Computed properties of CsGeFBr2 (P21/m)

This crystal was modelled from CsSnFBr2 (P21/m; itself a constructed crystal) by replacing Sn by Ge.

Method
We optimised the atoms and lattice with plane-wave HSE06, keeping the symmetry. For comparison we relaxed it with r2SCAN, the hybrid r2SCANh+SOC and the machine-learned potential PET-MAD-S 1.6+D3(BJ).

Computing times, on virtual CPUs of a shared AMD EPYC server
Method | k-points | One run
HSE06 | 3×6×3 | 71 s on 2 CPUs
r2SCAN | 3×6×3 | 60 s on 1 CPU
r2SCANh+SOC | 2×4×2 | 2 min on 6 CPUs
PET-MAD-S 1.6+D3(BJ) | n/a | under 1 s on 1 CPU
One run is the wall time to compute the 10-atom cell from scratch, at fixed geometry with those k-points, plus any analysis of its bands, orbitals and charges, which differs between methods. Semilocal runs correct the energies, forces and stresses of r2SCANh+SOC for a coarse k-mesh, and a single run's time leaves them out.

A machine-learned potential finds that this structure, once disturbed, distorts and gains at least 9 meV per atom. The formation energy's elemental references include the Br2 molecule. r2SCANh is a global hybrid on r2SCAN.

Properties
Property | HSE06 | r2SCAN | r2SCANh+SOC | PET-MAD-S 1.6+D3(BJ)
Band gap (eV) | 3.75 | 3.24 | 3.79 | n/a
Formation energy (eV/atom) | −1.646 | −1.756 | n/a | −1.811
Volume per atom (Å³) | 32.29 | 30.24 | 30.17 | 29.09
Harmonic-mean hole mass (m_e) | n/a | 1.10 | n/a | n/a

In HSE06 the gap is indirect.

Stability
At 0 K, HSE06 finds it unstable, with imaginary vibration at the zone centre (down to 68i cm⁻¹).

Structure
Monoclinic, P21/m (No. 11), with a = 8.420 Å, b = 4.294 Å, c = 9.310 Å, β = 106.4°
F 2e (0.909, 1/4, 0.290)
Br 2e (0.364, 1/4, 0.635), 2e (0.233, 1/4, 0.999)
Ge 2e (0.692, 1/4, 0.180)
Cs 2e (0.168, 3/4, 0.305)

Ge has 4 Br at 2.88 to 2.90 and 1 F at 1.82 Å.